Relaxed structures from a DFT study of an adlayer of NH2 on Co/Si-terminated CoSi2(110)

They can include metastable forms and reference structures, such as a clean host or a free molecule. Learned potentials proposed many of the starting structures, and made any amorphous part.

A slab (Co30H32N16Si60), relaxed in rev-vdW-DF2 with the first 54 atoms held:
138
Lattice="11.3475 0 0 -3.7825 10.6985 0 0 0 25" pbc="T T F"
Co 0 0 6
Si 6.935 0.446 6
Si 9.456 1.337 6
Co 5.043 1.783 6
Si 0.63 2.229 6
Si 3.152 3.12 6
Co -1.261 3.566 6
Si 5.674 4.012 6
Si 8.195 4.904 6
Co 3.783 5.349 6
Si -0.63 5.795 6
Si 1.891 6.687 6
Co -2.522 7.132 6
Si 4.413 7.578 6
Si 6.935 8.47 6
Co 2.522 8.915 6
Si -1.891 9.361 6
Si 0.63 10.253 6
Si 1.261 0.446 7.891
Co 8.195 0.892 7.891
Si 3.783 1.337 7.891
Si 6.304 2.229 7.891
Co 1.891 2.675 7.891
Si 8.826 3.12 7.891
Si 0 4.012 7.891
Co 6.935 4.458 7.891
Si 2.522 4.904 7.891
Si 5.043 5.795 7.891
Co 0.63 6.241 7.891
Si 7.565 6.687 7.891
Si -1.261 7.578 7.891
Co 5.674 8.024 7.891
Si 1.261 8.47 7.891
Si 3.782 9.361 7.891
Co -0.63 9.807 7.891
Si 6.304 10.253 7.891
Co 0 0 9.783
Si 6.935 0.446 9.783
Si 9.456 1.337 9.783
Co 5.043 1.783 9.783
Si 0.63 2.229 9.783
Si 3.152 3.12 9.783
Co -1.261 3.566 9.783
Si 5.674 4.012 9.783
Si 8.195 4.904 9.783
Co 3.783 5.349 9.783
Si -0.63 5.795 9.783
Si 1.891 6.687 9.783
Co -2.522 7.132 9.783
Si 4.413 7.578 9.783
Si 6.935 8.47 9.783
Co 2.522 8.915 9.783
Si -1.891 9.361 9.783
Si 0.63 10.253 9.783
Si -1.137 7.599 11.462
Si 6.218 10.227 11.482
Si 1.188 0.457 11.646
Si 3.7 1.344 11.567
Si 5.052 5.803 11.617
Si 3.793 9.335 11.626
Si 6.234 2.181 11.731
Co 1.849 2.713 11.662
Si 8.832 3.124 11.682
Si -0.032 4.102 11.673
Si 2.555 4.891 11.693
Si 7.596 6.703 11.672
Si 1.318 8.487 11.663
Co 6.932 4.445 11.835
Co 5.72 8.02 11.802
Co -0.701 9.797 11.848
Co 0.683 6.282 11.874
Co 8.194 0.891 11.965
Co 11.015 0.018 13.325
Si 0.373 2.171 13.254
Co -2.266 7.368 13.281
Si 0.761 10.149 13.422
Si 5.587 3.748 13.513
Si 8.325 5.199 13.504
Co 3.893 5.297 13.495
Co 2.631 8.93 13.498
Co 4.676 1.644 13.565
Si 2.984 3.096 13.628
Co 10.045 3.668 13.558
Si 2.067 6.721 13.613
Si 4.479 7.523 13.55
Si 7.114 8.455 13.564
Si -2.132 9.655 13.591
Si 6.721 0.539 13.663
Si -0.575 5.897 13.659
Si 9.361 1.506 13.777
H 4.826 9.69 14.541
N 1.496 2.186 14.7
N 4.203 8.899 14.708
N 4.999 6.312 14.794
H 1.805 1.227 14.924
N 8.837 2.787 14.909
N -0.198 4.624 14.919
H 5.983 6.04 14.895
N 1.206 9.286 14.915
H 7.825 3.026 14.967
N 3.148 4.229 15.028
N -1.075 7.159 14.951
N 10.228 0.478 15.135
H 0.791 4.429 15.063
N 6.09 3.502 15.226
N 7.883 5.484 15.232
H -0.969 8.157 15.18
H 0.696 8.499 15.304
N -1.688 9.987 15.293
N 4.11 1.311 15.447
N 1.802 6.526 15.448
N 7.022 8.158 15.364
N 6.951 0.63 15.479
H 2.492 4.911 15.467
H 7.731 6.468 15.516
H -0.865 10.614 15.5
H 1.248 2.658 15.574
H 3.946 4.059 15.643
H 1.646 9.868 15.639
H 10.841 1.041 15.736
H 5.427 2.897 15.72
H 6.398 4.329 15.744
H 4.565 6.325 15.722
H -1.694 6.757 15.66
H 3.97 8.821 15.7
H 6.135 10.363 15.673
H 7.878 0.378 15.827
H 6.805 1.6 15.774
H -0.618 4.796 15.838
H 0.842 6.663 15.779
H 9.212 2.69 15.858
H 2.392 7.202 15.941
H 6.132 8.146 15.861
H 7.727 8.682 15.885
H -2.463 10.226 15.915
H 4.857 0.935 16.038
H 3.621 2.034 15.983
H 8.307 4.903 15.954

A slab (Co30H34N17Si60), relaxed in rev-vdW-DF2 with the first 54 atoms held:
141
Lattice="11.3475 0 0 -3.7825 10.6985 0 0 0 25" pbc="T T F"
Co 0 0 6
Si 6.935 0.446 6
Si 9.456 1.337 6
Co 5.043 1.783 6
Si 0.63 2.229 6
Si 3.152 3.12 6
Co -1.261 3.566 6
Si 5.674 4.012 6
Si 8.195 4.904 6
Co 3.783 5.349 6
Si -0.63 5.795 6
Si 1.891 6.687 6
Co -2.522 7.132 6
Si 4.413 7.578 6
Si 6.935 8.47 6
Co 2.522 8.915 6
Si -1.891 9.361 6
Si 0.63 10.253 6
Si 1.261 0.446 7.891
Co 8.195 0.892 7.891
Si 3.783 1.337 7.891
Si 6.304 2.229 7.891
Co 1.891 2.675 7.891
Si 8.826 3.12 7.891
Si 0 4.012 7.891
Co 6.935 4.458 7.891
Si 2.522 4.904 7.891
Si 5.043 5.795 7.891
Co 0.63 6.241 7.891
Si 7.565 6.687 7.891
Si -1.261 7.578 7.891
Co 5.674 8.024 7.891
Si 1.261 8.47 7.891
Si 3.782 9.361 7.891
Co -0.63 9.807 7.891
Si 6.304 10.253 7.891
Co 0 0 9.783
Si 6.935 0.446 9.783
Si 9.456 1.337 9.783
Co 5.043 1.783 9.783
Si 0.63 2.229 9.783
Si 3.152 3.12 9.783
Co -1.261 3.566 9.783
Si 5.674 4.012 9.783
Si 8.195 4.904 9.783
Co 3.783 5.349 9.783
Si -0.63 5.795 9.783
Si 1.891 6.687 9.783
Co -2.522 7.132 9.783
Si 4.413 7.578 9.783
Si 6.935 8.47 9.783
Co 2.522 8.915 9.783
Si -1.891 9.361 9.783
Si 0.63 10.253 9.783
Si 3.453 1.078 11.328
Si 6.498 2.381 11.488
Si -1.128 7.506 11.462
Si 5.079 5.936 11.569
Si 1.231 8.473 11.636
Si 6.275 10.333 11.642
Si 1.113 0.484 11.732
Si 8.889 3.237 11.69
Si 0.101 3.949 11.679
Si 2.583 4.856 11.714
Co 0.719 6.213 11.696
Si 7.552 6.816 11.687
Si 3.737 9.398 11.701
Co 8.171 0.966 11.758
Co 1.99 2.655 11.776
Co 5.67 8.153 11.833
Co 6.947 4.572 11.861
Co -0.851 9.672 11.882
Co 4.81 1.807 12.796
Si -0.674 5.797 13.306
Co -2.304 7.445 13.261
Si 0.651 10.36 13.339
Si 6.647 0.603 13.427
Co 4.006 5.361 13.408
Si 5.687 3.701 13.546
Si 8.367 5.203 13.517
Si 2.065 6.619 13.493
Si 7.089 8.627 13.549
Co 2.397 8.902 13.501
Co 11.19 0.34 13.571
Si 9.23 1.46 13.592
Co -1.184 3.646 13.599
Si 4.398 7.616 13.584
Si -2.151 9.678 13.818
Si 3.103 2.642 13.878
N -0.88 6.989 14.639
H 5.301 9.926 14.604
N 9.564 0.116 14.723
H 6.107 6.156 14.695
N 5.107 6.361 14.703
H -0.158 7.703 14.744
N 8.886 2.724 14.845
N 3.321 4.158 14.814
N 0.928 9.55 14.922
H 7.894 3.03 14.96
H 0.902 4.21 15.031
N 3.762 8.651 14.992
Si 0.668 1.702 15.135
N 0.198 3.474 15.142
N 6.828 0.661 15.249
N 6.146 3.542 15.239
H 2.797 0.787 15.252
N 2.427 1.742 15.27
H 2.489 4.527 15.284
N 8.01 5.526 15.261
N 1.697 6.221 15.273
N 6.89 8.285 15.347
H 3.692 9.652 15.278
H 0.027 9.321 15.403
H 4.039 4 15.534
H 7.854 6.515 15.519
H -1.25 6.675 15.538
H 7.582 1.239 15.609
N -1.717 9.512 15.624
H 1.55 10.011 15.59
H 9.666 0.319 15.719
H 5.976 1.033 15.682
H 6.551 4.36 15.707
H 4.807 6.308 15.683
H 0.994 6.788 15.745
H 3.331 8.097 15.737
H 5.931 8.242 15.702
H 9.291 2.51 15.766
H 2.553 6.298 15.831
H 7.363 9.051 15.83
H 5.702 2.87 15.869
H -0.287 3.717 16.013
H 8.555 5.011 15.954
H -2.063 8.619 15.981
H -2.042 10.248 16.256
N -0.053 1.365 16.756
H 3.685 1.886 16.883
H -0.082 0.392 17.066
N 4.568 1.783 17.417
H 0.345 1.915 17.524
H 4.556 0.851 17.84
H 4.55 2.452 18.191

A slab (Co30H34N17Si60), relaxed in rev-vdW-DF2 with the first 54 atoms held:
141
Lattice="11.3475 0 0 -3.7825 10.6985 0 0 0 25" pbc="T T F"
Co 0 0 6
Si 6.935 0.446 6
Si 9.456 1.337 6
Co 5.043 1.783 6
Si 0.63 2.229 6
Si 3.152 3.12 6
Co -1.261 3.566 6
Si 5.674 4.012 6
Si 8.195 4.904 6
Co 3.783 5.349 6
Si -0.63 5.795 6
Si 1.891 6.687 6
Co -2.522 7.132 6
Si 4.413 7.578 6
Si 6.935 8.47 6
Co 2.522 8.915 6
Si -1.891 9.361 6
Si 0.63 10.253 6
Si 1.261 0.446 7.891
Co 8.195 0.892 7.891
Si 3.783 1.337 7.891
Si 6.304 2.229 7.891
Co 1.891 2.675 7.891
Si 8.826 3.12 7.891
Si 0 4.012 7.891
Co 6.935 4.458 7.891
Si 2.522 4.904 7.891
Si 5.043 5.795 7.891
Co 0.63 6.241 7.891
Si 7.565 6.687 7.891
Si -1.261 7.578 7.891
Co 5.674 8.024 7.891
Si 1.261 8.47 7.891
Si 3.782 9.361 7.891
Co -0.63 9.807 7.891
Si 6.304 10.253 7.891
Co 0 0 9.783
Si 6.935 0.446 9.783
Si 9.456 1.337 9.783
Co 5.043 1.783 9.783
Si 0.63 2.229 9.783
Si 3.152 3.12 9.783
Co -1.261 3.566 9.783
Si 5.674 4.012 9.783
Si 8.195 4.904 9.783
Co 3.783 5.349 9.783
Si -0.63 5.795 9.783
Si 1.891 6.687 9.783
Co -2.522 7.132 9.783
Si 4.413 7.578 9.783
Si 6.935 8.47 9.783
Co 2.522 8.915 9.783
Si -1.891 9.361 9.783
Si 0.63 10.253 9.783
Si -1.153 7.575 11.494
Si 1.272 0.505 11.592
Si 3.744 1.321 11.581
Si 0.034 4.008 11.63
Si 5.037 5.796 11.634
Si 7.534 6.69 11.634
Si 1.324 8.442 11.621
Si 6.215 2.168 11.724
Co 1.881 2.678 11.666
Si 8.859 3.147 11.665
Si 2.581 4.89 11.722
Co 0.719 6.243 11.748
Si 3.769 9.363 11.656
Co -0.615 9.779 11.715
Si 6.333 10.367 11.677
Co 8.157 0.911 11.816
Co 5.689 8.114 11.78
Co 6.916 4.417 11.851
Si -0.704 5.836 13.315
Co -2.41 7.327 13.305
Si -2.039 9.523 13.33
Si 3.16 3.17 13.421
Si 7.109 8.603 13.421
Si 0.759 10.045 13.402
Si 6.782 0.401 13.54
Si 9.369 1.388 13.549
Si 8.352 5.059 13.47
Si 4.469 7.543 13.538
Co 2.56 8.786 13.5
Co 0.128 0.536 13.636
Co 4.75 1.514 13.574
Si 5.622 3.649 13.598
Co -1.148 3.664 13.594
Si 2.059 6.516 13.578
Co 3.98 5.264 13.694
H 6.35 6.108 13.99
N 5.446 6.316 14.421
N -1.026 6.99 14.712
N 9.871 0.178 14.794
N 8.914 2.652 14.755
H 7.896 2.917 14.823
H 5.665 9.952 14.764
N -2.092 10.522 14.821
H -0.478 7.829 14.903
H 2.541 0.382 15.006
Si 0.55 2.337 15.021
N 2.24 2.874 14.997
N 3.928 8.457 15.017
N 1.028 9.179 14.981
N 6.294 3.424 15.216
H 1.146 8.188 15.242
N 7.037 8.258 15.221
N 7.098 0.438 15.346
N -0.135 3.981 15.315
H 0.581 4.717 15.337
N 8.04 5.406 15.251
N 1.572 6.378 15.319
H 3.917 9.447 15.343
H 2.882 2.079 15.388
H 5.535 6.258 15.434
H 7.819 6.391 15.47
N 4.211 1.277 15.578
H 2.539 3.731 15.597
H -1.52 6.683 15.55
H 6.102 8.249 15.647
H 7.825 1.067 15.677
H 9.263 2.496 15.71
H 6.746 4.229 15.678
H 0.62 6.445 15.663
H 3.426 7.872 15.695
H 7.598 8.93 15.746
H 1.572 9.717 15.659
H -2.333 10.042 15.693
H 9.952 0.477 15.771
H 6.214 0.758 15.761
H 5.931 2.692 15.815
N 3.7 4.873 15.766
H 8.746 5.028 15.885
H 2.16 5.751 15.883
H 4.514 4.287 15.994
H 4.227 0.383 16.075
H -0.775 4.097 16.105
H 4.421 1.989 16.289
H 3.887 5.737 16.295
N 0.143 1.743 16.66
H 0.472 0.817 16.927
H 0.353 2.388 17.425

A slab (Co30H34N17Si60), relaxed in rev-vdW-DF2 with the first 54 atoms held:
141
Lattice="11.3475 0 0 -3.7825 10.6985 0 0 0 25" pbc="T T F"
Co 0 0 6
Si 6.935 0.446 6
Si 9.456 1.337 6
Co 5.043 1.783 6
Si 0.63 2.229 6
Si 3.152 3.12 6
Co -1.261 3.566 6
Si 5.674 4.012 6
Si 8.195 4.904 6
Co 3.783 5.349 6
Si -0.63 5.795 6
Si 1.891 6.687 6
Co -2.522 7.132 6
Si 4.413 7.578 6
Si 6.935 8.47 6
Co 2.522 8.915 6
Si -1.891 9.361 6
Si 0.63 10.253 6
Si 1.261 0.446 7.891
Co 8.195 0.892 7.891
Si 3.783 1.337 7.891
Si 6.304 2.229 7.891
Co 1.891 2.675 7.891
Si 8.826 3.12 7.891
Si 0 4.012 7.891
Co 6.935 4.458 7.891
Si 2.522 4.904 7.891
Si 5.043 5.795 7.891
Co 0.63 6.241 7.891
Si 7.565 6.687 7.891
Si -1.261 7.578 7.891
Co 5.674 8.024 7.891
Si 1.261 8.47 7.891
Si 3.782 9.361 7.891
Co -0.63 9.807 7.891
Si 6.304 10.253 7.891
Co 0 0 9.783
Si 6.935 0.446 9.783
Si 9.456 1.337 9.783
Co 5.043 1.783 9.783
Si 0.63 2.229 9.783
Si 3.152 3.12 9.783
Co -1.261 3.566 9.783
Si 5.674 4.012 9.783
Si 8.195 4.904 9.783
Co 3.783 5.349 9.783
Si -0.63 5.795 9.783
Si 1.891 6.687 9.783
Co -2.522 7.132 9.783
Si 4.413 7.578 9.783
Si 6.935 8.47 9.783
Co 2.522 8.915 9.783
Si -1.891 9.361 9.783
Si 0.63 10.253 9.783
Si 3.728 1.318 11.535
Si 5.139 5.886 11.489
Si -1.132 7.564 11.468
Si 1.227 0.508 11.599
Si 2.551 4.846 11.646
Si 1.304 8.447 11.633
Si 3.789 9.356 11.648
Si 6.201 2.198 11.747
Si 8.824 3.168 11.686
Si 0.012 3.956 11.694
Co 0.7 6.217 11.72
Si 7.635 6.711 11.671
Si 6.346 10.37 11.711
Co 1.853 2.629 11.753
Co 5.76 8.107 11.822
Co -0.691 9.772 11.761
Co 8.156 0.906 11.861
Co 6.872 4.461 11.952
Co 4.068 5.341 13.296
Si -0.696 5.79 13.321
Co -2.242 7.436 13.359
Si -2.117 9.688 13.445
Si 0.731 10.107 13.381
Co 4.665 1.598 13.525
Si 3.122 3.282 13.476
Si 8.303 5.167 13.541
Si 2.144 6.604 13.459
Si 7.153 8.431 13.462
Co 2.564 8.858 13.491
Si 6.689 0.473 13.603
Si 9.383 1.409 13.592
Co -1.233 3.681 13.648
Si 4.491 7.575 13.555
Co 0.263 1.037 13.694
Si 5.55 3.685 13.672
N 8.763 2.68 14.73
H 7.764 2.927 14.709
H 4.684 9.686 14.732
N 4.957 6.295 14.797
N -0.901 6.823 14.81
N 4.105 8.847 14.755
N 1.674 0.041 14.861
N 1.023 9.207 14.89
N 10.099 0.456 14.958
N 2.267 3.446 15.008
H 5.936 6.033 14.98
H 2.639 0.501 15.135
H 6.492 10.14 15.087
Si 0.747 2.631 15.204
H 0.052 7.003 15.171
N 6.929 8.477 15.247
H 0.278 8.606 15.241
N 7.833 5.492 15.273
N 1.81 6.363 15.25
N 6.905 0.615 15.431
N 4.016 1.252 15.373
N 5.992 3.498 15.41
N -0.329 4.045 15.492
H 2.124 5.429 15.529
H -1.411 6.335 15.55
H 0.202 4.911 15.635
H 8.012 6.447 15.581
H 1.444 9.771 15.63
H 7.876 0.469 15.728
H 6.684 1.585 15.693
H 8.984 2.515 15.719
H 4.422 6.272 15.67
H 6.142 8.045 15.73
H 3.856 8.627 15.728
H -2.584 10.364 15.685
H 2.801 3.707 15.844
H 2.251 7.078 15.835
H 7.796 8.422 15.784
H 10.233 0.908 15.873
H 3.627 2.041 15.893
H 5.26 2.962 15.882
H 6.23 4.349 15.918
H 4.702 0.787 15.972
H 8.161 4.82 15.97
H -1.061 3.983 16.203
N 0.581 1.95 16.854
H 1.213 1.196 17.123
H 2.896 9.849 17.175
H 0.568 2.64 17.608
N 2.998 8.941 17.655
H 2.068 8.665 17.981
H 3.566 9.101 18.491

A slab (Co30H34N17Si60), relaxed in rev-vdW-DF2 with the first 54 atoms held:
141
Lattice="11.3475 0 0 -3.7825 10.6985 0 0 0 25" pbc="T T F"
Co 0 0 6
Si 6.935 0.446 6
Si 9.456 1.337 6
Co 5.043 1.783 6
Si 0.63 2.229 6
Si 3.152 3.12 6
Co -1.261 3.566 6
Si 5.674 4.012 6
Si 8.195 4.904 6
Co 3.783 5.349 6
Si -0.63 5.795 6
Si 1.891 6.687 6
Co -2.522 7.132 6
Si 4.413 7.578 6
Si 6.935 8.47 6
Co 2.522 8.915 6
Si -1.891 9.361 6
Si 0.63 10.253 6
Si 1.261 0.446 7.891
Co 8.195 0.892 7.891
Si 3.783 1.337 7.891
Si 6.304 2.229 7.891
Co 1.891 2.675 7.891
Si 8.826 3.12 7.891
Si 0 4.012 7.891
Co 6.935 4.458 7.891
Si 2.522 4.904 7.891
Si 5.043 5.795 7.891
Co 0.63 6.241 7.891
Si 7.565 6.687 7.891
Si -1.261 7.578 7.891
Co 5.674 8.024 7.891
Si 1.261 8.47 7.891
Si 3.782 9.361 7.891
Co -0.63 9.807 7.891
Si 6.304 10.253 7.891
Co 0 0 9.783
Si 6.935 0.446 9.783
Si 9.456 1.337 9.783
Co 5.043 1.783 9.783
Si 0.63 2.229 9.783
Si 3.152 3.12 9.783
Co -1.261 3.566 9.783
Si 5.674 4.012 9.783
Si 8.195 4.904 9.783
Co 3.783 5.349 9.783
Si -0.63 5.795 9.783
Si 1.891 6.687 9.783
Co -2.522 7.132 9.783
Si 4.413 7.578 9.783
Si 6.935 8.47 9.783
Co 2.522 8.915 9.783
Si -1.891 9.361 9.783
Si 0.63 10.253 9.783
Si -1.149 7.573 11.492
Si 1.272 0.506 11.584
Si 3.742 1.325 11.572
Si 0.04 4.01 11.633
Si 5.039 5.791 11.636
Si 7.53 6.691 11.631
Si 1.324 8.447 11.627
Si 6.208 2.175 11.734
Co 1.884 2.674 11.663
Si 8.859 3.146 11.662
Si 2.591 4.883 11.732
Co 0.722 6.244 11.742
Si 3.764 9.366 11.654
Co -0.613 9.778 11.708
Si 6.329 10.369 11.676
Co 8.145 0.908 11.827
Co 5.681 8.117 11.781
Co 6.918 4.412 11.861
Si -0.69 5.84 13.323
Co -2.41 7.331 13.302
Si -2.047 9.518 13.308
Si 7.104 8.605 13.417
Si 0.755 10.047 13.414
Si 9.385 1.38 13.532
Co 4.751 1.523 13.548
Si 3.12 3.176 13.469
Si 8.365 5.072 13.456
Si 4.48 7.527 13.546
Co 2.568 8.803 13.495
Si 6.768 0.415 13.573
Co 0.126 0.548 13.621
Si 5.595 3.649 13.637
Co -1.136 3.667 13.597
Si 2.06 6.523 13.571
Co 3.994 5.277 13.701
H 6.377 6.106 13.978
N 5.479 6.309 14.424
H 7.917 2.973 14.636
N 8.892 2.667 14.699
N -1.032 6.998 14.709
N 9.892 0.216 14.821
H 2.52 0.494 14.78
H 5.734 9.97 14.838
N -2.078 10.573 14.76
N 2.189 2.939 14.943
H -0.483 7.835 14.913
Si 0.574 2.371 15.033
N 3.906 8.44 15.009
N 0.919 9.217 15.035
H 1.164 8.226 15.217
N 7.055 8.274 15.219
N 6.124 3.461 15.349
N 8.053 5.37 15.251
N 1.581 6.407 15.301
N 7.126 0.47 15.379
N -0.201 3.979 15.369
H 0.508 4.716 15.428
H 5.57 6.239 15.436
H 3.974 9.411 15.356
H 6.553 2.553 15.539
H 7.814 6.35 15.474
N 4.28 1.417 15.647
H 2.477 3.712 15.606
H 0.626 6.459 15.638
H -1.517 6.683 15.551
H 3.336 1.874 15.677
H 9.136 2.547 15.689
H 6.767 4.219 15.652
H 3.388 7.864 15.683
H 6.136 8.242 15.675
H 7.635 8.94 15.733
H 1.505 9.745 15.684
H -2.196 10.148 15.684
H 10.049 0.551 15.78
H 7.971 0.885 15.758
N 3.688 4.952 15.78
H 2.18 5.742 15.83
H 8.811 5.044 15.853
H 6.34 0.678 15.989
H 4.454 4.312 16.032
H 4.892 2.101 16.116
H 4.242 0.536 16.167
H -0.857 4.057 16.151
H 3.935 5.818 16.281
N 0.155 1.724 16.661
H 0.545 0.82 16.927
H 0.331 2.374 17.431

A slab (Co30H36N18Si60), relaxed in rev-vdW-DF2 with the first 54 atoms held:
144
Lattice="11.3475 0 0 -3.7825 10.6985 0 0 0 25" pbc="T T F"
Co 0 0 6
Si 6.935 0.446 6
Si 9.456 1.337 6
Co 5.043 1.783 6
Si 0.63 2.229 6
Si 3.152 3.12 6
Co -1.261 3.566 6
Si 5.674 4.012 6
Si 8.195 4.904 6
Co 3.783 5.349 6
Si -0.63 5.795 6
Si 1.891 6.687 6
Co -2.522 7.132 6
Si 4.413 7.578 6
Si 6.935 8.47 6
Co 2.522 8.915 6
Si -1.891 9.361 6
Si 0.63 10.253 6
Si 1.261 0.446 7.891
Co 8.195 0.892 7.891
Si 3.783 1.337 7.891
Si 6.304 2.229 7.891
Co 1.891 2.675 7.891
Si 8.826 3.12 7.891
Si 0 4.012 7.891
Co 6.935 4.458 7.891
Si 2.522 4.904 7.891
Si 5.043 5.795 7.891
Co 0.63 6.241 7.891
Si 7.565 6.687 7.891
Si -1.261 7.578 7.891
Co 5.674 8.024 7.891
Si 1.261 8.47 7.891
Si 3.782 9.361 7.891
Co -0.63 9.807 7.891
Si 6.304 10.253 7.891
Co 0 0 9.783
Si 6.935 0.446 9.783
Si 9.456 1.337 9.783
Co 5.043 1.783 9.783
Si 0.63 2.229 9.783
Si 3.152 3.12 9.783
Co -1.261 3.566 9.783
Si 5.674 4.012 9.783
Si 8.195 4.904 9.783
Co 3.783 5.349 9.783
Si -0.63 5.795 9.783
Si 1.891 6.687 9.783
Co -2.522 7.132 9.783
Si 4.413 7.578 9.783
Si 6.935 8.47 9.783
Co 2.522 8.915 9.783
Si -1.891 9.361 9.783
Si 0.63 10.253 9.783
Si 1.268 0.424 11.629
Si 3.717 1.332 11.552
Si 8.806 3.119 11.605
Si 2.447 4.838 11.594
Si 5.031 5.855 11.617
Co 0.65 6.237 11.599
Si 7.502 6.649 11.553
Si -1.234 7.596 11.607
Si 1.262 8.421 11.618
Si 6.163 2.226 11.736
Si 0.036 3.949 11.693
Si 3.756 9.324 11.678
Si 6.345 10.348 11.693
Co 8.107 0.88 11.794
Co 1.868 2.612 11.783
Co 5.779 8.133 11.835
Co -0.619 9.79 11.774
Co 6.862 4.426 11.858
Si -0.735 5.728 13.226
Co 8.76 7.098 13.294
Si 8.335 4.937 13.416
Co 3.57 5.599 13.376
Si 0.759 10.135 13.412
Co 0.08 0.275 13.549
Si 6.697 0.458 13.462
Si 9.361 1.397 13.502
Co 4.66 1.666 13.537
Si 5.348 3.906 13.536
Si -1.962 9.29 13.5
Co 10.086 3.55 13.59
Si 4.551 7.726 13.566
Co 2.456 8.517 13.575
Si 7.12 8.679 13.611
Si 2.974 3.422 13.654
H 7.579 2.876 14.319
H 5.957 5.993 14.36
N 8.569 2.711 14.552
N 5.027 6.345 14.588
Si 1.974 6.503 14.594
H 2.252 0.994 14.718
N 0.096 6.412 14.791
H -0.373 7.35 14.837
N 9.888 0.378 14.895
N 1.165 9.223 14.924
N 8.175 5.847 14.997
N 3.984 8.671 15
N 1.279 0.99 15.086
H 5.63 10.195 15.095
H 3.763 9.669 15.211
N 6.953 0.528 15.252
N 5.855 3.855 15.265
N -1.516 8.918 15.273
N 2.372 3.443 15.37
H 7.493 6.532 15.372
N 6.876 8.37 15.434
H 0.426 8.709 15.401
N 4.372 1.421 15.51
H 7.81 0.942 15.603
H 8.612 2.69 15.576
N -0.373 3.435 15.574
H 6.732 4.292 15.557
H 4.884 6.269 15.597
H 1.745 9.742 15.592
H 1.219 0.202 15.738
H 6.11 0.994 15.661
H 5.699 2.93 15.682
H -0.08 4.401 15.726
H 8.934 5.727 15.673
H -0.137 6.018 15.715
H 5.894 8.321 15.723
H -2.294 8.439 15.737
H 10.116 0.831 15.786
H 2.499 4.352 15.822
H 3.703 8.106 15.81
H 4.072 0.516 15.884
H 3.752 2.131 15.911
Si 1.092 2.508 15.931
H -1.141 9.637 15.906
H 7.284 9.138 15.973
H -1.142 3.267 16.233
N 2.189 6.461 16.37
H 3.097 6.262 16.814
H 5.062 4.722 16.934
H 1.632 7.057 16.989
N 0.895 2.079 17.605
N 4.794 5.41 17.666
H 1.622 1.513 18.044
H 5.661 5.807 18.037
H 0.59 2.796 18.261
H 4.351 4.895 18.43

A slab (Co30H36N18Si60), relaxed in rev-vdW-DF2 with the first 54 atoms held:
144
Lattice="11.3475 0 0 -3.7825 10.6985 0 0 0 25" pbc="T T F"
Co 0 0 6
Si 6.935 0.446 6
Si 9.456 1.337 6
Co 5.043 1.783 6
Si 0.63 2.229 6
Si 3.152 3.12 6
Co -1.261 3.566 6
Si 5.674 4.012 6
Si 8.195 4.904 6
Co 3.783 5.349 6
Si -0.63 5.795 6
Si 1.891 6.687 6
Co -2.522 7.132 6
Si 4.413 7.578 6
Si 6.935 8.47 6
Co 2.522 8.915 6
Si -1.891 9.361 6
Si 0.63 10.253 6
Si 1.261 0.446 7.891
Co 8.195 0.892 7.891
Si 3.783 1.337 7.891
Si 6.304 2.229 7.891
Co 1.891 2.675 7.891
Si 8.826 3.12 7.891
Si 0 4.012 7.891
Co 6.935 4.458 7.891
Si 2.522 4.904 7.891
Si 5.043 5.795 7.891
Co 0.63 6.241 7.891
Si 7.565 6.687 7.891
Si -1.261 7.578 7.891
Co 5.674 8.024 7.891
Si 1.261 8.47 7.891
Si 3.782 9.361 7.891
Co -0.63 9.807 7.891
Si 6.304 10.253 7.891
Co 0 0 9.783
Si 6.935 0.446 9.783
Si 9.456 1.337 9.783
Co 5.043 1.783 9.783
Si 0.63 2.229 9.783
Si 3.152 3.12 9.783
Co -1.261 3.566 9.783
Si 5.674 4.012 9.783
Si 8.195 4.904 9.783
Co 3.783 5.349 9.783
Si -0.63 5.795 9.783
Si 1.891 6.687 9.783
Co -2.522 7.132 9.783
Si 4.413 7.578 9.783
Si 6.935 8.47 9.783
Co 2.522 8.915 9.783
Si -1.891 9.361 9.783
Si 0.63 10.253 9.783
Si 1.357 0.478 11.508
Co 1.884 2.684 11.603
Si 8.825 3.094 11.629
Si 2.525 4.888 11.639
Si 5.016 5.79 11.64
Si -1.215 7.608 11.598
Si 1.27 8.451 11.642
Si 3.716 9.324 11.636
Si 3.781 1.391 11.652
Si 6.224 2.261 11.664
Si -0.08 3.931 11.736
Co 7.005 4.511 11.719
Si 7.611 6.755 11.671
Co -0.55 9.839 11.727
Si 6.279 10.249 11.653
Co 0.619 6.21 11.787
Co 8.067 0.892 11.855
Co 5.657 7.997 11.925
Co 0.154 0.163 13.324
Si 9.569 1.283 13.403
Si 5.789 4.067 13.423
Si 8.325 5.085 13.406
Si 2.05 6.688 13.376
Si 0.792 10.412 13.407
H 1.223 3.184 13.46
Si -0.649 5.6 13.548
Co -2.332 7.21 13.506
Si 7.193 8.601 13.488
Si -1.77 9.413 13.48
Co 4.779 2.013 13.612
Co 3.775 5.159 13.555
Co 2.397 8.874 13.645
Si 6.973 0.337 13.814
Co 9.767 3.443 13.761
Si 4.316 7.632 13.768
H 5.125 9.728 13.832
N 4.253 9.533 14.345
H 2.211 0.926 14.468
N 1.41 3.052 14.495
H 5.927 6.217 14.463
N 1.614 0.107 14.613
H 7.29 2.69 14.64
Si 3.233 3.256 14.615
N 5.439 5.336 14.627
N 6.277 2.898 14.669
H -0.106 8.169 14.72
N -1.133 8.271 14.749
Si -0.097 1.912 14.927
H 0.972 3.897 14.918
N 2.397 5.746 14.895
N 4.278 0.591 14.971
N 8.153 6.058 14.962
N 9.778 0.776 15.28
H 1.531 5.342 15.299
N -0.209 5.453 15.342
N 6.912 8.786 15.278
H 4.457 9.559 15.342
H 7.337 6.459 15.419
H 5.169 0.624 15.546
H 6.279 10.485 15.477
H 3.454 0.551 15.564
H 6.059 3.109 15.644
N 8.99 3.339 15.581
H 5.5 5.082 15.616
H 2.869 6.317 15.6
N 1.892 8.653 15.616
H -2.342 10.677 15.617
N 6.83 0.65 15.661
H 8.896 5.924 15.65
N 4.51 7.495 15.659
H 6.095 8.283 15.698
H -1.423 8.385 15.725
H -0.848 4.801 15.815
H 7.753 8.623 15.835
H 9.027 1.098 15.901
H 8.465 4.143 15.928
H -0.141 6.332 15.866
H 1.5 7.751 15.905
H 1.226 9.348 15.966
H 7.233 1.481 16.092
H 4.555 6.587 16.113
H 3.709 8.021 16.059
H 3.242 10.522 16.23
H 9.52 2.968 16.377
N 3.394 3.216 16.39
N 0.397 1.961 16.604
H 4.205 2.76 16.805
H 1.29 2.357 16.902
H 3.106 4.013 16.959
H -0.086 1.442 17.331
